Relaxed structures: I4/mcm Mo5Ge3(101) on P63/mmc Tm(0001)

2 cells of Mo5Ge3(101) on 10 of Tm(0001), with [11-1] along [11-20]; the film is strained by +4.8% and −3.9% in the plane and +0.1% along its normal. The learned potential PET-MAD placed the film on the substrate, for up to three pairs of terminations. DFT then relaxed up to 6 Å on each side of the interface, with the rest of the substrate held and the rest of the film rigid, and the same atoms of each slab alone.

The interface (36 Ge, 60 Mo and 50 Tm atoms), relaxed in r2SCAN+rVV10:
146
Lattice="-7.0957 0 0 -1.7739 -15.3627 0 0 0 40.32" pbc="T T F"
Tm -7.095 -14.352 7.415
Tm -3.547 -14.352 7.415
Tm -5.321 -11.28 7.415
Tm -1.773 -11.28 7.415
Tm -7.095 -8.207 7.415
Tm -3.547 -8.207 7.415
Tm -5.321 -5.134 7.415
Tm -1.773 -5.134 7.415
Tm -7.095 -2.062 7.415
Tm -3.547 -2.062 7.415
Tm -5.321 -13.317 10.201
Tm -1.773 -13.317 10.201
Tm -7.095 -10.245 10.201
Tm -3.547 -10.245 10.201
Tm -5.321 -7.172 10.201
Tm -1.773 -7.172 10.201
Tm -7.095 -4.099 10.201
Tm -3.547 -4.099 10.201
Tm -5.321 -1.027 10.201
Tm -1.773 -1.027 10.201
Tm -7.096 -14.338 13.1
Tm -3.548 -14.338 13.1
Tm -5.322 -11.266 13.1
Tm -1.774 -11.266 13.1
Tm -7.096 -8.193 13.1
Tm -3.548 -8.193 13.1
Tm -5.322 -5.121 13.1
Tm -1.774 -5.121 13.1
Tm -7.096 -2.048 13.1
Tm -3.548 -2.048 13.1
Tm -5.242 -1.025 15.736
Tm -1.769 -1.04 15.742
Tm -5.346 -13.344 15.809
Tm -7.005 -4.176 15.768
Tm -1.849 -13.35 15.929
Tm -5.33 -7.25 15.927
Tm -3.428 -4.062 15.851
Tm -7.153 -10.308 16.01
Tm -3.54 -10.225 15.96
Tm -1.813 -7.142 15.984
Tm -6.982 -1.985 18.186
Tm -7.225 -14.471 18.63
Tm -5.054 -4.91 18.574
Tm -5.323 -11.532 18.665
Tm -3.643 -2.052 18.726
Tm -3.677 -14.733 18.781
Tm -7.139 -8.13 18.811
Tm -1.871 -11.612 19.128
Tm -1.323 -4.721 19.086
Tm -3.684 -8.069 19.306
Mo -6.044 -2.881 20.749
Ge -1.393 -1.859 20.739
Mo -6.846 -10.529 20.795
Ge -3.745 -13.114 20.993
Ge -3.081 -5.728 20.98
Ge -2.095 -9.485 21.092
Mo -6.287 -13.215 21.158
Mo -5.607 -5.734 21.165
Mo -1.78 -14.78 21.288
Ge -4.777 -0.639 21.318
Mo -0.937 -7.056 21.401
Mo -4.448 -10.672 21.528
Ge -5.736 -8.34 21.541
Mo -3.641 -3.235 21.477
Mo -0.916 -4.506 22.129
Mo -1.659 -12.188 22.18
Mo -2.594 -0.043 22.628
Mo -3.514 -7.765 22.74
Ge -6.513 -11.489 23.237
Ge -5.708 -3.809 23.168
Mo -6.93 -14.191 23.347
Mo -6.824 -1.433 23.343
Mo -7.701 -9.124 23.427
Mo -6.079 -6.475 23.443
Ge -2.059 -2.552 23.38
Ge -2.9 -10.292 23.487
Mo -4.336 -12.743 23.627
Mo -3.525 -5.073 23.631
Ge -2.382 -14.333 23.857
Ge -1.538 -6.639 23.918
Mo -5.288 -9.375 24.232
Mo -4.43 -1.675 24.166
Mo -1.49 -12.094 24.987
Mo -0.632 -4.374 24.96
Ge -5.25 -14.823 25.276
Ge -4.373 -7.137 25.319
Mo -1.524 -1.012 25.544
Mo -2.419 -8.706 25.602
Ge -2.918 -3.376 25.636
Mo -7.767 -14.982 25.689
Ge -3.788 -11.092 25.68
Mo -6.892 -7.291 25.721
Mo -6.12 -12.371 25.759
Mo -5.254 -4.652 25.761
Ge -7.345 -10.026 26.018
Ge -6.458 -2.345 26.018
Mo -3.26 -13.733 26.443
Mo -2.373 -6.051 26.443
Mo -5.142 -9.308 27.111
Mo -4.255 -1.626 27.111
Ge -8.156 -13.02 27.536
Ge -7.269 -5.338 27.536
Mo -2.25 -10.675 27.804
Mo -1.363 -2.994 27.804
Ge -4.602 -11.92 27.88
Mo -7.697 -8.074 27.873
Ge -3.715 -4.239 27.88
Mo -6.81 -0.392 27.873
Mo -5.974 -14.294 27.953
Mo -5.087 -6.613 27.953
Ge -3.149 -8.217 28.254
Ge -2.262 -0.536 28.254
Mo -6.881 -10.957 28.648
Mo -5.995 -3.275 28.648
Mo -3.12 -13.673 29.314
Mo -2.233 -5.992 29.314
Ge -5.951 -8.741 29.672
Ge -5.065 -1.059 29.672
Mo -3.99 -10.349 29.927
Mo -3.103 -2.668 29.927
Ge -5.478 -12.773 30.099
Mo -1.423 -8.865 30.144
Ge -4.591 -5.091 30.099
Mo -0.536 -1.183 30.144
Mo -7.763 -13.963 30.255
Ge -1.799 -11.577 30.262
Mo -6.876 -6.281 30.255
Ge -0.912 -3.896 30.262
Mo -4.925 -15.293 30.909
Mo -4.038 -7.612 30.909
Mo -6.707 -10.928 31.52
Mo -5.82 -3.247 31.52
Mo -3.821 -12.246 31.934
Mo -2.934 -4.565 31.934
Ge -2.726 -14.756 32.139
Ge -1.839 -7.074 32.139
Mo -2.08 -9.798 32.25
Mo -6.518 -8.007 32.159
Mo -1.193 -2.117 32.25
Mo -5.631 -0.325 32.159
Mo -8.392 -12.639 32.537
Ge -4.614 -9.792 32.505
Mo -7.505 -4.958 32.537
Ge -3.727 -2.111 32.505
Ge -5.981 -13.524 32.703
Ge -5.094 -5.843 32.703

The strained slab of I4/mcm Mo5Ge3(101) alone (36 Ge and 60 Mo atoms), relaxed in r2SCAN+rVV10:
96
Lattice="-7.0957 0 0 -1.7739 -15.3627 0 0 0 25.6" pbc="T T F"
Ge -3.779 -13.339 6.919
Mo -7.01 -10.769 6.875
Ge -2.892 -5.658 6.919
Mo -6.123 -3.087 6.875
Ge -2.215 -9.495 7.004
Ge -1.328 -1.813 7.004
Mo -6.3 -13.313 7.248
Mo -5.413 -5.631 7.248
Mo -1.714 -14.816 7.422
Ge -5.688 -8.473 7.433
Mo -0.827 -7.135 7.422
Ge -4.801 -0.791 7.433
Mo -4.523 -10.879 7.659
Mo -3.636 -3.198 7.659
Mo -1.719 -12.155 8.052
Mo -0.832 -4.474 8.052
Mo -3.512 -7.77 8.732
Mo -2.625 -0.088 8.732
Ge -6.567 -11.525 9.268
Ge -5.68 -3.844 9.268
Mo -6.941 -14.231 9.389
Mo -7.665 -9.147 9.381
Mo -6.054 -6.549 9.389
Mo -6.778 -1.466 9.381
Ge -2.884 -10.272 9.472
Ge -1.997 -2.59 9.472
Mo -4.344 -12.742 9.624
Mo -3.457 -5.06 9.624
Ge -2.395 -14.349 9.891
Ge -1.508 -6.668 9.891
Mo -5.275 -9.394 10.24
Mo -4.388 -1.712 10.24
Mo -1.495 -12.105 10.958
Mo -0.608 -4.423 10.958
Ge -5.253 -14.822 11.31
Ge -4.366 -7.141 11.31
Mo -2.401 -8.689 11.594
Mo -1.514 -1.007 11.594
Mo -7.772 -14.985 11.731
Ge -3.773 -11.093 11.684
Mo -6.885 -7.304 11.731
Ge -2.886 -3.412 11.684
Mo -6.118 -12.367 11.792
Mo -5.231 -4.686 11.792
Ge -7.331 -10.041 12.04
Ge -6.444 -2.359 12.04
Mo -3.247 -13.747 12.465
Mo -2.36 -6.066 12.465
Mo -5.128 -9.322 13.133
Mo -4.241 -1.641 13.133
Ge -8.142 -13.034 13.558
Ge -7.255 -5.353 13.558
Mo -2.237 -10.69 13.826
Mo -1.35 -3.009 13.826
Ge -4.588 -11.934 13.902
Mo -7.683 -8.088 13.895
Ge -3.701 -4.253 13.902
Mo -6.796 -0.407 13.895
Mo -5.961 -14.309 13.975
Mo -5.074 -6.627 13.975
Ge -3.136 -8.232 14.276
Ge -2.249 -0.55 14.276
Mo -6.868 -10.971 14.669
Mo -5.981 -3.29 14.669
Mo -3.107 -13.688 15.335
Mo -2.22 -6.006 15.335
Ge -5.938 -8.755 15.693
Ge -5.051 -1.074 15.693
Mo -3.976 -10.364 15.949
Mo -3.089 -2.683 15.949
Ge -5.464 -12.787 16.121
Ge -4.577 -5.106 16.121
Mo -1.409 -8.879 16.166
Mo -0.522 -1.198 16.166
Mo -7.749 -13.977 16.277
Ge -1.785 -11.592 16.284
Mo -6.862 -6.296 16.277
Ge -0.898 -3.911 16.284
Mo -4.911 -15.307 16.931
Mo -4.024 -7.626 16.931
Mo -6.693 -10.943 17.542
Mo -5.806 -3.261 17.542
Mo -3.807 -12.261 17.956
Mo -2.92 -4.58 17.956
Ge -2.712 -14.77 18.161
Mo -6.505 -8.021 18.181
Ge -1.825 -7.089 18.161
Mo -5.618 -0.34 18.181
Mo -2.067 -9.813 18.272
Mo -1.18 -2.131 18.272
Ge -4.6 -9.807 18.527
Ge -3.713 -2.125 18.527
Mo -8.378 -12.654 18.559
Mo -7.491 -4.972 18.559
Ge -5.967 -13.539 18.725
Ge -5.08 -5.857 18.725

The interface (36 Ge, 60 Mo and 50 Tm atoms), relaxed in r2SCAN+rVV10:
146
Lattice="-7.0957 0 0 -1.7739 -15.3627 0 0 0 40.32" pbc="T T F"
Tm -7.095 -14.352 7.271
Tm -3.547 -14.352 7.271
Tm -5.321 -11.28 7.271
Tm -1.773 -11.28 7.271
Tm -7.095 -8.207 7.271
Tm -3.547 -8.207 7.271
Tm -5.321 -5.134 7.271
Tm -1.773 -5.134 7.271
Tm -7.095 -2.062 7.271
Tm -3.547 -2.062 7.271
Tm -5.321 -13.317 10.057
Tm -1.773 -13.317 10.057
Tm -7.095 -10.245 10.057
Tm -3.547 -10.245 10.057
Tm -5.321 -7.172 10.057
Tm -1.773 -7.172 10.057
Tm -7.095 -4.099 10.057
Tm -3.547 -4.099 10.057
Tm -5.321 -1.027 10.057
Tm -1.773 -1.027 10.057
Tm -7.096 -14.338 12.956
Tm -3.548 -14.338 12.956
Tm -5.322 -11.266 12.956
Tm -1.774 -11.266 12.956
Tm -7.096 -8.193 12.956
Tm -3.548 -8.193 12.956
Tm -5.322 -5.121 12.956
Tm -1.774 -5.121 12.956
Tm -7.096 -2.048 12.956
Tm -3.548 -2.048 12.956
Tm -5.218 -7.166 15.569
Tm -1.725 -7.102 15.618
Tm -1.882 -13.319 15.734
Tm -7.164 -10.294 15.692
Tm -3.58 -10.178 15.704
Tm -3.445 -4.088 15.715
Tm -5.365 -1.029 15.653
Tm -1.867 -0.973 15.663
Tm -5.371 -13.264 15.824
Tm -7.034 -4.163 15.791
Tm -6.907 -8.056 18.064
Tm -5.088 -5.251 18.357
Tm -0.298 -2.034 18.379
Tm -7.346 -14.329 18.477
Tm -3.156 -8.049 18.477
Tm -1.867 -11.164 18.606
Tm -3.838 -2.155 18.58
Tm -3.782 -14.487 18.855
Tm -5.504 -10.845 19.049
Tm -1.233 -5.281 19.427
Ge -5.093 -8.281 20.522
Ge -3.462 -4.201 20.62
Ge -4.008 -0.298 20.632
Ge -3.818 -12.23 20.711
Mo -7.642 -8.305 20.7
Mo -6.56 -0.507 20.816
Mo -2.938 -9.691 20.999
Ge -6.862 -3.286 21.041
Mo -1.973 -1.884 20.975
Mo -6.361 -13.19 21.083
Mo -5.642 -5.758 21.108
Ge -7.76 -11.003 21.177
Mo -3.067 -6.932 21.632
Mo -3.738 -14.601 21.885
Mo -4.712 -2.493 22.304
Mo -5.575 -10.238 22.372
Ge -8.525 -13.846 22.501
Ge -0.732 -6.276 22.512
Mo -1.839 -3.899 22.942
Mo -1.068 -8.966 22.997
Ge -4.156 -5.03 23.029
Mo -7.239 -1.273 22.999
Ge -5.016 -12.72 23.082
Mo -2.717 -11.581 23.097
Mo -6.435 -15.189 23.233
Mo -5.625 -7.548 23.157
Ge -3.621 -9.073 23.478
Ge -2.72 -1.436 23.492
Mo -6.545 -4.21 23.737
Mo -7.407 -11.871 23.834
Mo -2.691 -6.827 24.48
Mo -3.545 -14.551 24.552
Ge -6.461 -9.6 24.895
Ge -5.567 -1.952 24.901
Mo -3.626 -3.506 25.148
Mo -4.507 -11.163 25.19
Ge -5.001 -5.885 25.238
Mo -8.21 -14.822 25.305
Ge -5.86 -13.562 25.274
Mo -1.88 -9.725 25.298
Mo -7.356 -7.1 25.295
Mo -0.985 -2.067 25.285
Ge -2.32 -12.469 25.629
Ge -1.434 -4.765 25.584
Mo -4.455 -8.514 26.034
Mo -3.568 -0.833 26.034
Mo -7.224 -11.771 26.702
Mo -6.337 -4.089 26.702
Ge -2.255 -7.801 27.127
Ge -1.368 -0.12 27.127
Mo -4.332 -13.138 27.395
Mo -3.445 -5.457 27.395
Ge -6.684 -14.383 27.471
Mo -2.683 -10.537 27.464
Ge -5.797 -6.701 27.471
Mo -1.796 -2.855 27.464
Mo -7.181 -9.078 27.57
Mo -6.294 -1.397 27.57
Ge -5.209 -10.661 27.773
Ge -4.322 -2.979 27.773
Mo -1.869 -13.421 28.226
Mo -0.982 -5.74 28.226
Mo -4.297 -8.452 28.918
Mo -3.41 -0.77 28.918
Ge -8.042 -11.217 29.284
Ge -7.155 -3.535 29.284
Mo -6.06 -12.802 29.547
Mo -5.173 -5.12 29.547
Ge -7.569 -15.205 29.713
Mo -3.535 -11.335 29.715
Ge -6.682 -7.523 29.713
Mo -2.648 -3.654 29.715
Mo -1.825 -8.769 29.801
Mo -0.939 -1.087 29.801
Ge -3.861 -14.065 29.884
Ge -2.974 -6.384 29.884
Mo -6.044 -10.086 30.413
Mo -5.157 -2.404 30.413
Mo -1.693 -13.282 31.095
Mo -0.806 -5.601 31.095
Mo -5.891 -14.74 31.526
Mo -5.004 -7.059 31.526
Ge -3.746 -9.45 31.716
Ge -2.859 -1.768 31.716
Mo -1.434 -10.57 31.788
Mo -0.547 -2.888 31.788
Mo -4.304 -12.214 31.87
Mo -3.417 -4.533 31.87
Mo -3.527 -14.744 32.341
Mo -2.64 -7.062 32.341
Ge -6.797 -12.46 32.455
Ge -7.35 -7.934 32.464
Ge -5.91 -4.778 32.455
Ge -6.463 -0.252 32.464
Mo -6.055 -10.041 32.784
Mo -5.168 -2.36 32.784

The strained slab of I4/mcm Mo5Ge3(101) alone (36 Ge and 60 Mo atoms), relaxed in r2SCAN+rVV10:
96
Lattice="-7.0957 0 0 -1.7739 -15.3627 0 0 0 25.6" pbc="T T F"
Ge -4.913 -8.104 6.6
Ge -4.025 -0.422 6.6
Ge -4.088 -11.927 6.806
Ge -3.202 -4.245 6.806
Mo -7.445 -8.081 7.077
Mo -6.557 -0.402 7.077
Ge -7.738 -10.936 7.214
Mo -2.894 -9.575 7.189
Ge -6.851 -3.255 7.213
Mo -2.006 -1.893 7.189
Mo -6.423 -13.339 7.353
Mo -5.537 -5.658 7.353
Mo -3.853 -14.592 7.857
Mo -2.965 -6.912 7.857
Mo -5.556 -10.13 8.433
Mo -4.67 -2.449 8.433
Ge -8.664 -13.811 8.745
Ge -7.777 -6.129 8.746
Mo -8.101 -8.887 9.146
Mo -7.214 -1.206 9.147
Ge -4.924 -12.606 9.18
Mo -2.652 -11.443 9.166
Ge -4.036 -4.925 9.179
Mo -1.765 -3.761 9.166
Mo -6.435 -15.065 9.316
Mo -5.548 -7.383 9.315
Ge -3.606 -8.992 9.642
Ge -2.719 -1.31 9.642
Mo -7.346 -11.825 9.886
Mo -6.458 -4.144 9.886
Mo -3.533 -14.438 10.646
Mo -2.646 -6.757 10.646
Ge -6.438 -9.535 11.05
Ge -5.551 -1.854 11.05
Mo -4.487 -11.059 11.315
Mo -3.6 -3.378 11.315
Ge -5.831 -13.474 11.398
Ge -4.944 -5.792 11.398
Mo -8.18 -14.727 11.465
Mo -1.862 -9.684 11.451
Mo -7.292 -7.046 11.465
Mo -0.975 -2.002 11.451
Ge -2.287 -12.382 11.744
Ge -1.4 -4.7 11.744
Mo -4.415 -8.434 12.176
Mo -3.528 -0.753 12.176
Mo -7.184 -11.691 12.845
Mo -6.296 -4.01 12.845
Ge -2.215 -7.722 13.269
Ge -1.328 -0.04 13.269
Mo -4.292 -13.059 13.537
Mo -3.405 -5.377 13.537
Ge -6.644 -14.303 13.614
Mo -2.643 -10.457 13.606
Ge -5.757 -6.622 13.614
Mo -1.756 -2.775 13.606
Mo -7.141 -8.999 13.713
Mo -6.254 -1.317 13.713
Ge -5.169 -10.581 13.916
Ge -4.282 -2.899 13.916
Mo -1.829 -13.341 14.368
Mo -0.942 -5.66 14.368
Mo -4.257 -8.372 15.061
Mo -3.37 -0.691 15.061
Ge -8.002 -11.137 15.426
Ge -7.115 -3.455 15.426
Mo -6.02 -12.722 15.69
Mo -5.133 -5.04 15.69
Ge -7.529 -15.125 15.856
Mo -3.495 -11.255 15.857
Mo -1.785 -8.689 15.943
Ge -6.642 -7.444 15.856
Mo -2.608 -3.574 15.857
Mo -0.898 -1.008 15.943
Ge -3.821 -13.985 16.026
Ge -2.934 -6.304 16.026
Mo -6.004 -10.006 16.556
Mo -5.117 -2.325 16.556
Mo -1.653 -13.202 17.237
Mo -0.766 -5.521 17.237
Mo -5.851 -14.66 17.668
Mo -4.964 -6.979 17.668
Mo -1.394 -10.49 17.93
Ge -3.706 -9.37 17.858
Mo -0.507 -2.809 17.93
Ge -2.819 -1.689 17.858
Mo -4.264 -12.135 18.012
Mo -3.377 -4.453 18.012
Mo -3.487 -14.664 18.483
Mo -2.6 -6.982 18.483
Ge -6.757 -12.38 18.597
Ge -7.31 -7.854 18.606
Ge -5.87 -4.698 18.597
Ge -6.423 -0.172 18.606
Mo -6.015 -9.961 18.926
Mo -5.128 -2.28 18.926

The interface (36 Ge, 60 Mo and 50 Tm atoms), relaxed in r2SCAN+rVV10:
146
Lattice="-7.0957 0 0 -1.7739 -15.3627 0 0 0 40.32" pbc="T T F"
Tm -7.095 -14.352 7.267
Tm -3.547 -14.352 7.267
Tm -5.321 -11.28 7.267
Tm -1.773 -11.28 7.267
Tm -7.095 -8.207 7.267
Tm -3.547 -8.207 7.267
Tm -5.321 -5.134 7.267
Tm -1.773 -5.134 7.267
Tm -7.095 -2.062 7.267
Tm -3.547 -2.062 7.267
Tm -5.321 -13.317 10.053
Tm -1.773 -13.317 10.053
Tm -7.095 -10.245 10.053
Tm -3.547 -10.245 10.053
Tm -5.321 -7.172 10.053
Tm -1.773 -7.172 10.053
Tm -7.095 -4.099 10.053
Tm -3.547 -4.099 10.053
Tm -5.321 -1.027 10.053
Tm -1.773 -1.027 10.053
Tm -7.096 -14.338 12.952
Tm -3.548 -14.338 12.952
Tm -5.322 -11.266 12.952
Tm -1.774 -11.266 12.952
Tm -7.096 -8.193 12.952
Tm -3.548 -8.193 12.952
Tm -5.322 -5.121 12.952
Tm -1.774 -5.121 12.952
Tm -7.096 -2.048 12.952
Tm -3.548 -2.048 12.952
Tm -7.023 -10.43 15.566
Tm -1.914 -7.128 15.562
Tm -7.147 -4.231 15.582
Tm -1.831 -1.027 15.584
Tm -5.218 -0.974 15.659
Tm -1.685 -13.437 15.821
Tm -3.489 -10.181 15.846
Tm -5.376 -7.207 15.759
Tm -3.628 -4.055 15.813
Tm -5.175 -13.298 15.952
Tm -7.084 -2.128 17.83
Tm -7.564 -8.481 17.963
Tm -5.443 -11.041 18.646
Tm -1.893 -5.332 18.614
Tm -1.935 -11.632 18.687
Tm -3.296 -14.577 18.753
Tm -5.66 -5.05 18.81
Tm -3.34 -2.231 18.939
Tm -4.071 -8.001 19.117
Tm -6.708 -14.406 19.26
Ge -7.16 -7.093 20.348
Mo -0.347 -2.237 20.339
Mo -8.156 -9.579 20.462
Mo -4.57 -12.784 20.855
Mo -3.613 -5.181 20.935
Ge -6.915 -11.814 21.08
Ge -8.615 -15.29 21.208
Ge -3.439 -10.378 21.279
Ge -5.832 -3.915 21.343
Mo -2.294 -0.177 21.317
Mo -5.705 -9.184 21.475
Mo -2.489 -7.638 21.487
Mo -2.202 -12.85 21.61
Mo -4.77 -1.486 21.577
Mo -1.177 -5.149 21.703
Ge -2.533 -2.862 21.719
Mo -5.434 -6.703 22.189
Mo -6.473 -14.322 22.367
Mo -1.212 -9.928 22.95
Mo -0.298 -2.176 22.97
Ge -4.193 -13.602 23.34
Ge -3.3 -5.932 23.453
Ge -7.694 -12.422 23.629
Mo -5.367 -11.229 23.57
Mo -3.64 -8.681 23.567
Mo -4.452 -3.543 23.644
Mo -2.809 -0.907 23.62
Ge -6.724 -4.789 23.656
Mo -2.024 -14.855 23.832
Mo -1.091 -7.143 23.791
Ge -6.248 -8.761 24.039
Ge -5.377 -1.079 24.113
Mo -2.97 -11.507 24.405
Mo -2.013 -3.818 24.436
Mo -5.323 -6.528 25.148
Mo -6.206 -14.179 25.182
Ge -1.99 -9.271 25.524
Ge -1.108 -1.598 25.553
Mo -7.122 -10.863 25.784
Mo -6.236 -3.182 25.784
Ge -8.511 -13.238 25.883
Mo -4.524 -9.405 25.889
Ge -7.624 -5.556 25.883
Mo -3.638 -1.724 25.889
Mo -3.768 -14.484 25.961
Mo -2.881 -6.803 25.961
Ge -4.958 -12.137 26.233
Ge -4.071 -4.456 26.233
Mo -7.082 -8.163 26.657
Mo -6.195 -0.481 26.657
Mo -2.755 -11.419 27.325
Mo -1.868 -3.738 27.325
Ge -5.769 -15.131 27.75
Ge -4.882 -7.45 27.75
Mo -6.964 -12.793 28.03
Mo -5.305 -10.181 28.039
Mo -6.077 -5.112 28.03
Mo -4.418 -2.5 28.039
Ge -2.209 -14.053 28.084
Ge -1.322 -6.371 28.084
Mo -2.703 -8.729 28.164
Mo -1.816 -1.048 28.164
Ge -7.852 -10.303 28.438
Ge -6.965 -2.621 28.438
Mo -4.498 -13.097 28.882
Mo -3.611 -5.415 28.882
Mo -6.911 -8.063 29.548
Mo -6.024 -0.382 29.548
Ge -3.533 -10.853 29.845
Ge -2.647 -3.172 29.845
Mo -1.583 -12.467 30.148
Mo -0.696 -4.785 30.148
Ge -3.077 -14.915 30.283
Mo -6.138 -10.957 30.281
Ge -2.19 -7.234 30.283
Mo -5.251 -3.276 30.281
Mo -4.451 -8.413 30.361
Mo -3.564 -0.732 30.361
Ge -6.47 -13.734 30.728
Ge -5.583 -6.053 30.728
Mo -1.611 -9.734 31.121
Mo -0.724 -2.052 31.121
Mo -4.205 -12.956 31.617
Mo -3.318 -5.274 31.617
Mo -8.644 -14.262 32.105
Mo -7.757 -6.58 32.105
Ge -6.479 -8.998 32.199
Ge -5.592 -1.317 32.199
Mo -4.192 -10.275 32.301
Mo -3.305 -2.594 32.301
Mo -6.791 -11.732 32.394
Mo -5.904 -4.05 32.394
Ge -2.984 -7.887 32.697
Ge -2.097 -0.205 32.697
Ge -2.191 -11.831 32.812
Ge -1.304 -4.149 32.812

The strained slab of I4/mcm Mo5Ge3(101) alone (36 Ge and 60 Mo atoms), relaxed in r2SCAN+rVV10:
96
Lattice="-7.0957 0 0 -1.7739 -15.3627 0 0 0 25.6" pbc="T T F"
Mo -1.147 -9.855 6.669
Mo -7.339 -2.179 6.671
Ge -8.344 -15.103 6.922
Ge -7.46 -7.421 6.923
Mo -4.487 -13.024 7.06
Mo -3.596 -5.336 7.058
Ge -5.896 -4.179 7.136
Ge -6.78 -11.842 7.15
Mo -2.836 -7.826 7.548
Mo -1.946 -0.148 7.55
Ge -3.468 -10.555 7.609
Ge -2.575 -2.873 7.594
Mo -5.686 -9.231 7.69
Mo -4.799 -1.558 7.689
Mo -2.131 -12.869 7.859
Mo -1.241 -5.186 7.862
Mo -6.362 -14.34 8.37
Mo -5.476 -6.663 8.37
Mo -1.163 -9.95 9.03
Mo -0.275 -2.273 9.032
Ge -4.147 -13.631 9.527
Ge -3.26 -5.949 9.525
Mo -4.411 -3.578 9.649
Ge -7.607 -12.463 9.742
Mo -5.301 -11.26 9.653
Mo -3.626 -8.67 9.705
Ge -6.715 -4.783 9.743
Mo -2.74 -0.994 9.703
Mo -1.959 -14.87 9.906
Mo -1.072 -7.188 9.907
Ge -6.224 -8.807 10.185
Ge -5.337 -1.126 10.183
Mo -2.914 -11.55 10.547
Mo -2.026 -3.87 10.545
Mo -6.173 -14.24 11.243
Mo -5.286 -6.559 11.245
Ge -1.952 -9.32 11.643
Ge -1.065 -1.638 11.641
Mo -7.088 -10.913 11.892
Mo -6.201 -3.232 11.892
Ge -8.477 -13.288 11.991
Mo -4.49 -9.455 11.997
Ge -7.59 -5.606 11.991
Mo -3.603 -1.774 11.997
Mo -3.734 -14.534 12.069
Mo -2.847 -6.853 12.069
Ge -4.924 -12.187 12.341
Ge -4.037 -4.506 12.341
Mo -7.048 -8.213 12.765
Mo -6.161 -0.531 12.765
Mo -2.721 -11.469 13.433
Mo -1.834 -3.788 13.433
Ge -5.735 -15.181 13.858
Ge -4.848 -7.5 13.858
Mo -6.93 -12.843 14.138
Mo -5.271 -10.231 14.147
Mo -6.043 -5.162 14.138
Mo -4.383 -2.55 14.147
Ge -2.175 -14.103 14.191
Ge -1.288 -6.421 14.191
Mo -2.669 -8.779 14.272
Mo -1.782 -1.098 14.272
Ge -7.818 -10.353 14.546
Ge -6.931 -2.671 14.546
Mo -4.464 -13.147 14.99
Mo -3.577 -5.465 14.99
Mo -6.876 -8.113 15.656
Mo -5.99 -0.432 15.656
Ge -3.499 -10.903 15.953
Ge -2.612 -3.222 15.953
Mo -1.549 -12.517 16.256
Mo -0.662 -4.836 16.256
Ge -3.042 -14.965 16.391
Mo -6.104 -11.007 16.389
Ge -2.155 -7.284 16.391
Mo -5.217 -3.326 16.389
Mo -4.417 -8.463 16.469
Mo -3.53 -0.782 16.469
Ge -6.436 -13.784 16.836
Ge -5.549 -6.103 16.836
Mo -1.577 -9.784 17.229
Mo -0.69 -2.102 17.229
Mo -4.171 -13.006 17.725
Mo -3.284 -5.324 17.725
Mo -8.61 -14.312 18.213
Mo -7.723 -6.631 18.213
Ge -6.444 -9.048 18.307
Ge -5.557 -1.367 18.307
Mo -4.158 -10.325 18.409
Mo -3.271 -2.644 18.409
Mo -6.757 -11.782 18.502
Mo -5.87 -4.1 18.502
Ge -2.95 -7.937 18.805
Ge -2.063 -0.256 18.805
Ge -2.157 -11.881 18.919
Ge -1.27 -4.199 18.919
